Relaxed point defects in LiYZn17 (R3m)

Each is one defect in a periodic cell, named by the atoms that it adds and removes. Nearby atoms may have rearranged, and its site needn't be the most stable one. Unless it was free, the lattice is the bulk crystal's, which may come from another functional.

One Li vacancy (Li3Y4Zn68), relaxed in r2SCAN:
75
Lattice="0 10.1866 4.318 8.8219 -5.0933 4.318 8.8219 5.0933 -4.318" pbc="T T T"
Zn 6.709 3.874 -2.621
Zn 10.934 3.874 -2.621
Zn 8.822 7.533 -2.621
Zn 4.41 2.546 -1.567
Zn 13.234 2.546 -1.567
Zn 8.822 10.187 -1.567
Zn 7.062 2.509 -0.298
Zn 10.582 2.509 -0.298
Zn 5.704 4.861 -0.298
Zn 11.94 4.861 -0.298
Y 8.822 5.093 -0.333
Zn 7.464 7.909 -0.298
Zn 10.18 7.909 -0.298
Zn 4.414 2.548 1.04
Zn 13.23 2.548 1.04
Zn 8.822 10.183 1.04
Zn 6.679 -1.236 1.686
Zn 10.965 -1.236 1.686
Zn 8.822 2.467 1.686
Zn 2.269 6.402 1.686
Zn 6.548 6.406 1.686
Zn 11.096 6.406 1.686
Zn 15.375 6.402 1.686
Zn 4.412 10.114 1.686
Zn 13.232 10.114 1.686
Zn 4.404 -0.048 1.818
Zn 13.24 -0.048 1.818
Zn 2.16 3.838 1.818
Zn 6.653 3.841 1.831
Zn 10.991 3.841 1.831
Zn 15.483 3.838 1.818
Zn 8.822 7.597 1.831
Zn 6.578 11.49 1.818
Zn 11.066 11.49 1.818
Zn 6.659 1.245 2.04
Zn 10.985 1.245 2.04
Zn 4.407 5.145 2.04
Zn 13.236 5.145 2.04
Zn 6.57 8.891 2.04
Zn 11.074 8.891 2.04
Zn 2.181 1.259 2.051
Zn 15.463 1.259 2.051
Zn 8.822 12.762 2.051
Zn 8.822 5.093 2.757
Zn 7.106 -2.615 4.016
Zn 10.537 -2.615 4.016
Zn 5.708 -0.245 4.012
Zn 11.936 -0.245 4.012
Y 8.822 -0.006 3.976
Zn 7.461 2.809 4.015
Zn 10.182 2.809 4.015
Zn 2.641 5.065 4.012
Zn 6.163 5.057 4.015
Zn 11.481 5.057 4.015
Zn 15.002 5.065 4.012
Zn 7.524 7.414 4.015
Zn 10.12 7.414 4.015
Zn 1.288 7.462 4.016
Zn 16.355 7.462 4.016
Y 4.406 7.643 3.976
Y 13.238 7.643 3.976
Zn 3.004 10.433 4.016
Zn 14.64 10.433 4.016
Zn 5.756 10.46 4.012
Zn 11.888 10.46 4.012
Li 4.408 2.545 4.209
Li 13.236 2.545 4.209
Li 8.822 10.19 4.209
Zn 8.822 5.093 5.392
Zn 8.822 2.499 6.142
Zn 6.575 6.391 6.142
Zn 11.069 6.391 6.142
Zn 6.575 3.796 6.346
Zn 11.068 3.796 6.346
Zn 8.822 7.687 6.346

One Y vacancy (Li4Y3Zn68), relaxed in r2SCAN:
75
Lattice="0 10.1866 4.318 8.8219 -5.0933 4.318 8.8219 5.0933 -4.318" pbc="T T T"
Zn 6.634 3.83 -2.639
Zn 11.009 3.83 -2.639
Zn 8.822 7.619 -2.639
Zn 4.404 2.543 -1.563
Zn 13.24 2.543 -1.563
Zn 8.822 10.195 -1.563
Zn 5.741 0.325 -0.269
Zn 11.902 0.325 -0.269
Zn 7.204 2.596 -0.293
Zn 10.439 2.596 -0.293
Zn 3.152 4.81 -0.269
Zn 14.492 4.81 -0.269
Zn 5.85 4.941 -0.293
Zn 11.793 4.941 -0.293
Zn 7.468 7.743 -0.293
Zn 10.176 7.743 -0.293
Zn 6.233 10.145 -0.269
Zn 11.411 10.145 -0.269
Zn 4.448 2.568 1.04
Zn 13.196 2.568 1.04
Zn 8.822 10.144 1.04
Zn 6.676 -1.218 1.694
Zn 10.968 -1.218 1.694
Zn 2.283 6.39 1.694
Zn 15.361 6.39 1.694
Zn 4.429 10.107 1.694
Zn 13.214 10.107 1.694
Zn 8.822 2.455 1.752
Zn 6.537 6.413 1.752
Zn 11.107 6.413 1.752
Zn 4.394 -0.026 1.868
Zn 13.25 -0.026 1.868
Zn 2.175 3.818 1.868
Zn 6.639 3.833 1.851
Zn 11.005 3.833 1.851
Zn 15.469 3.818 1.868
Zn 8.822 7.614 1.851
Zn 6.602 11.487 1.868
Zn 11.041 11.487 1.868
Zn 2.113 1.22 2.007
Zn 15.531 1.22 2.007
Zn 8.822 12.84 2.007
Zn 6.639 1.256 2.072
Zn 11.004 1.256 2.072
Zn 4.407 5.122 2.072
Zn 13.236 5.122 2.072
Zn 6.59 8.902 2.072
Zn 11.054 8.902 2.072
Zn 8.822 5.093 2.691
Zn 7.09 -2.594 4.02
Zn 10.553 -2.594 4.02
Y 8.822 0.003 3.985
Zn 7.461 2.816 4.028
Zn 10.183 2.816 4.028
Zn 6.169 5.053 4.028
Zn 11.475 5.053 4.028
Zn 1.299 7.437 4.02
Zn 7.53 7.411 4.028
Zn 10.114 7.411 4.028
Zn 16.345 7.437 4.02
Y 4.414 7.638 3.985
Y 13.23 7.638 3.985
Zn 3.031 10.436 4.02
Zn 14.613 10.436 4.02
Li 4.389 2.534 4.197
Li 13.255 2.534 4.197
Li 8.822 10.212 4.197
Zn 8.822 5.093 5.399
Zn 8.822 2.5 6.142
Zn 6.576 6.39 6.142
Zn 11.068 6.39 6.142
Zn 6.56 3.787 6.35
Zn 11.084 3.787 6.35
Zn 8.822 7.706 6.35
Li 8.822 5.093 8.473

One Zn vacancy (Li4Y4Zn67), relaxed in r2SCAN:
75
Lattice="0 10.1866 4.318 8.8219 -5.0933 4.318 8.8219 5.0933 -4.318" pbc="T T T"
Zn 6.687 3.861 -2.595
Zn 10.957 3.861 -2.595
Zn 8.822 7.559 -2.595
Zn 4.421 2.553 -1.564
Zn 13.222 2.553 -1.564
Zn 8.822 10.175 -1.564
Zn 7.059 2.511 -0.276
Zn 10.585 2.511 -0.276
Zn 5.704 4.858 -0.276
Zn 11.94 4.858 -0.276
Y 8.822 5.093 -0.343
Zn 7.467 7.912 -0.276
Zn 10.177 7.912 -0.276
Zn 4.403 2.542 1.049
Zn 13.241 2.542 1.049
Zn 8.822 10.196 1.049
Zn 6.661 -1.225 1.703
Zn 10.983 -1.225 1.703
Zn 8.822 2.458 1.712
Zn 2.269 6.381 1.703
Zn 6.54 6.411 1.712
Zn 11.104 6.411 1.712
Zn 15.374 6.381 1.703
Zn 4.431 10.124 1.703
Zn 13.213 10.124 1.703
Zn 4.394 -0.03 1.832
Zn 13.25 -0.03 1.832
Zn 2.171 3.82 1.832
Zn 15.473 3.82 1.832
Zn 6.599 11.49 1.832
Zn 11.045 11.49 1.832
Zn 6.661 3.846 1.858
Zn 10.982 3.846 1.858
Zn 8.822 7.588 1.858
Zn 2.17 1.253 2.059
Zn 6.648 1.254 2.071
Zn 10.995 1.254 2.071
Zn 15.474 1.253 2.059
Zn 4.41 5.13 2.071
Zn 13.233 5.13 2.071
Zn 6.584 8.895 2.071
Zn 11.06 8.895 2.071
Zn 8.822 12.774 2.059
Zn 8.822 5.093 2.846
Zn 7.12 -2.61 4.003
Zn 10.524 -2.61 4.003
Zn 5.703 -0.245 4.031
Zn 11.941 -0.245 4.031
Y 8.822 0.002 3.995
Zn 7.469 2.823 4.043
Zn 10.175 2.823 4.043
Zn 2.639 5.061 4.031
Zn 6.179 5.057 4.043
Zn 11.465 5.057 4.043
Zn 15.005 5.061 4.031
Zn 7.532 7.4 4.043
Zn 10.112 7.4 4.043
Zn 1.299 7.471 4.003
Zn 16.344 7.471 4.003
Y 4.413 7.639 3.995
Y 13.231 7.639 3.995
Zn 3.002 10.419 4.003
Zn 14.642 10.419 4.003
Zn 5.758 10.464 4.031
Zn 11.886 10.464 4.031
Li 4.386 2.532 4.189
Li 13.258 2.532 4.189
Li 8.822 10.216 4.189
Zn 8.822 2.489 6.139
Zn 6.566 6.396 6.139
Zn 11.078 6.396 6.139
Zn 6.542 3.777 6.313
Zn 11.102 3.777 6.313
Zn 8.822 7.726 6.313
Li 8.822 5.093 8.557
